Relaxed structures from a DFT study of the reaction C4H9S* → C4H8 + SH* at a full inhibitor layer of butanethiol (bound by BuSH + NH2* → C4H9S* + NH3; 3.4 per nm²) on Si(100)-(2×1), with one NH2 and one H on each dimer, and every NH2 on the same side of the row

They can include metastable forms and reference structures, such as a clean host or a free molecule. Learned potentials proposed many of the starting structures, and made any amorphous part.

A slab (C16H56S4Si56), relaxed in r2SCAN+rVV10 with the first 32 atoms held:
132
Lattice="10.8715 0 0 0 10.8715 0 0 0 30" pbc="T T F"
H 0.806 0.806 6.005
H 6.239 0.804 6
H 1.912 1.912 6.005
H 7.35 1.914 6
H 3.524 3.524 6.005
H 8.957 3.522 6
H 4.63 4.63 6.005
H 10.068 4.632 6
H 0.804 6.239 6
H 6.242 6.242 6.005
H 7.348 7.348 6.005
H 1.914 7.35 6
H 3.522 8.957 6
H 8.959 8.959 6.005
H 4.632 10.068 6
H 10.066 10.066 6.005
Si 0 0 6.928
Si 5.436 0 6.928
Si 2.718 2.718 6.928
Si 8.154 2.718 6.928
Si 0 5.436 6.928
Si 5.436 5.436 6.928
Si 2.718 8.154 6.928
Si 8.154 8.154 6.928
Si 4.077 1.359 8.287
Si 9.513 1.359 8.287
Si 1.359 4.077 8.287
Si 6.795 4.077 8.287
Si 4.077 6.795 8.287
Si 9.513 6.795 8.287
Si 1.359 9.513 8.287
Si 6.795 9.513 8.287
Si 8.132 0.021 9.64
Si 5.457 2.697 9.646
Si 10.849 2.739 9.64
Si 8.175 5.415 9.646
Si 2.696 5.457 9.64
Si 0.022 8.133 9.646
Si 5.413 8.175 9.64
Si 2.739 10.851 9.646
Si 1.359 1.366 10.924
Si 4.077 4.083 10.923
Si 6.795 6.801 10.923
Si 9.513 9.519 10.923
Si 6.795 1.353 11.077
Si 9.513 4.071 11.077
Si 1.36 6.789 11.077
Si 4.077 9.507 11.077
Si -0.001 0.008 12.244
Si 2.717 2.726 12.244
Si 5.435 5.444 12.244
Si 8.153 8.162 12.244
Si 8.161 2.704 12.474
Si 0.007 5.422 12.473
Si 2.725 8.14 12.474
Si 5.443 10.858 12.474
Si 9.593 1.299 13.749
Si 4.004 1.41 13.706
Si 1.439 4.017 13.749
Si 6.721 4.128 13.706
Si 4.157 6.735 13.749
Si 9.439 6.845 13.706
Si 6.875 9.453 13.749
Si 1.286 9.563 13.707
Si 2.205 0.485 14.904
Si 4.923 3.203 14.904
Si 7.641 5.921 14.904
Si 10.358 8.639 14.903
Si 0.545 2.203 14.962
Si 3.263 4.92 14.962
Si 5.981 7.638 14.962
Si 8.699 10.356 14.961
H 2.527 0.152 16.318
H 5.246 2.869 16.319
H 7.962 5.587 16.319
H 10.678 8.304 16.318
H 8.447 2.206 16.519
H 0.29 4.925 16.519
H 3.012 7.644 16.513
H 5.73 10.36 16.519
H 6.829 1.509 16.726
H 9.545 4.225 16.727
H 1.393 6.947 16.714
H 4.112 9.663 16.722
C 7.839 1.54 17.14
S 0.408 2.581 17.064
C 10.555 4.258 17.14
S 3.123 5.302 17.063
C 2.4 6.98 17.133
S 5.843 8.017 17.064
C 5.12 9.694 17.139
S 8.561 10.734 17.063
H 4.98 1.393 18.079
H 7.692 4.109 18.081
H 10.402 6.827 18.077
H 2.26 9.553 18.067
H 3.424 0.647 18.341
H 0.703 8.81 18.323
H 6.14 3.359 18.354
H 8.853 6.073 18.354
C 7.818 2.02 18.583
C 10.535 4.74 18.583
C 2.373 7.465 18.574
C 5.097 10.176 18.581
C 4.451 0.68 18.72
C 7.17 3.394 18.725
C 9.882 6.112 18.724
C 1.728 8.842 18.707
H 8.847 2.048 18.959
H 0.692 4.771 18.957
H 3.399 7.491 18.956
H 6.125 10.202 18.96
H 7.281 1.294 19.201
H 10 4.013 19.202
H 1.829 6.743 19.191
H 4.557 9.452 19.199
C 1.715 9.349 20.142
C 4.445 1.183 20.156
H 4.041 2.195 20.218
C 7.173 3.897 20.162
H 6.765 4.908 20.228
C 9.885 6.618 20.16
H 9.473 7.627 20.223
H 1.317 10.363 20.198
H 5.454 1.198 20.574
H 8.185 3.915 20.571
H 0.026 6.64 20.569
H 2.722 9.359 20.566
H 3.836 0.541 20.795
H 6.571 3.252 20.805
H 9.286 5.972 20.805
H 1.098 8.712 20.778

A slab (C12H48S4Si56), relaxed in r2SCAN+rVV10 with the first 32 atoms held:
120
Lattice="10.8715 0 0 0 10.8715 0 0 0 30" pbc="T T F"
H 0.806 0.806 6.005
H 6.239 0.804 6
H 1.912 1.912 6.005
H 7.35 1.914 6
H 3.524 3.524 6.005
H 8.957 3.522 6
H 4.63 4.63 6.005
H 10.068 4.632 6
H 0.804 6.239 6
H 6.242 6.242 6.005
H 7.348 7.348 6.005
H 1.914 7.35 6
H 3.522 8.957 6
H 8.959 8.959 6.005
H 4.632 10.068 6
H 10.066 10.066 6.005
Si 0 0 6.928
Si 5.436 0 6.928
Si 2.718 2.718 6.928
Si 8.154 2.718 6.928
Si 0 5.436 6.928
Si 5.436 5.436 6.928
Si 2.718 8.154 6.928
Si 8.154 8.154 6.928
Si 4.077 1.359 8.287
Si 9.513 1.359 8.287
Si 1.359 4.077 8.287
Si 6.795 4.077 8.287
Si 4.077 6.795 8.287
Si 9.513 6.795 8.287
Si 1.359 9.513 8.287
Si 6.795 9.513 8.287
Si 8.131 0.022 9.638
Si 5.459 2.695 9.643
Si 10.85 2.741 9.646
Si 8.174 5.415 9.646
Si 2.694 5.459 9.638
Si 0.022 8.133 9.643
Si 5.412 8.176 9.647
Si 2.741 10.848 9.644
Si 1.361 1.358 10.922
Si 4.075 4.08 10.913
Si 6.793 6.796 10.927
Si 9.511 9.517 10.917
Si 6.798 1.354 11.076
Si 9.512 4.077 11.085
Si 1.361 6.794 11.076
Si 4.074 9.512 11.087
Si 10.868 0.003 12.238
Si 2.725 2.718 12.234
Si 5.428 5.434 12.24
Si 8.155 8.16 12.239
Si 8.158 2.706 12.478
Si 0.006 5.439 12.477
Si 2.713 8.146 12.484
Si 5.443 10.869 12.479
Si 9.586 1.283 13.739
Si 4.019 1.437 13.721
Si 1.441 4.012 13.72
Si 6.711 4.125 13.71
Si 4.151 6.728 13.74
Si 9.448 6.874 13.721
Si 6.871 9.445 13.735
Si 1.269 9.572 13.722
Si 2.22 0.493 14.9
Si 0.541 2.197 14.937
Si 7.651 5.917 14.889
Si 5.98 7.62 14.95
Si 4.928 3.224 14.959
Si 3.221 4.94 14.955
Si 10.355 8.657 14.967
Si 8.643 10.382 14.976
H 2.543 0.164 16.315
H 7.961 5.578 16.302
H 10.761 8.258 16.347
H 5.303 2.852 16.355
H 10.356 4.681 16.472
H 4.989 10.08 16.669
H 3.651 8.917 16.837
S 7.967 0.174 16.908
S 2.627 5.601 16.918
H 9.079 3.552 16.977
S 0.385 2.524 17.061
S 5.799 7.844 17.063
C 10.079 3.923 17.211
H 1.974 4.44 17.181
C 4.617 9.228 17.247
H 10.252 10.62 17.556
H 9.532 6.475 18.009
C 9.285 10.43 18.027
H 9.153 9.353 18.15
H 3.849 0.75 18.385
H 2.536 10.474 18.547
C 10.146 4.507 18.615
H 8.215 5.47 18.576
C 4.493 9.593 18.718
H 0.31 4.777 18.847
C 9.258 5.739 18.773
C 3.518 10.744 18.951
H 5.483 9.867 19.099
H 9.279 1.359 19.183
H 9.853 3.743 19.344
H 4.167 8.712 19.282
C 9.214 0.28 19.359
H 0.43 0.016 19.771
H 8.245 0.093 19.836
C 9.374 6.365 20.155
H 8.729 7.242 20.244
C 10.348 10.718 20.282
C 3.384 0.231 20.425
H 10.401 6.679 20.357
H 10.28 9.639 20.461
H 2.696 1.067 20.57
H 4.35 0.517 20.848
H 9.084 5.658 20.936
H 3.007 10.254 21.001
H 10.449 1.671 21.446
C 10.34 0.595 21.607
H 9.404 0.434 22.146
H 0.286 0.271 22.254
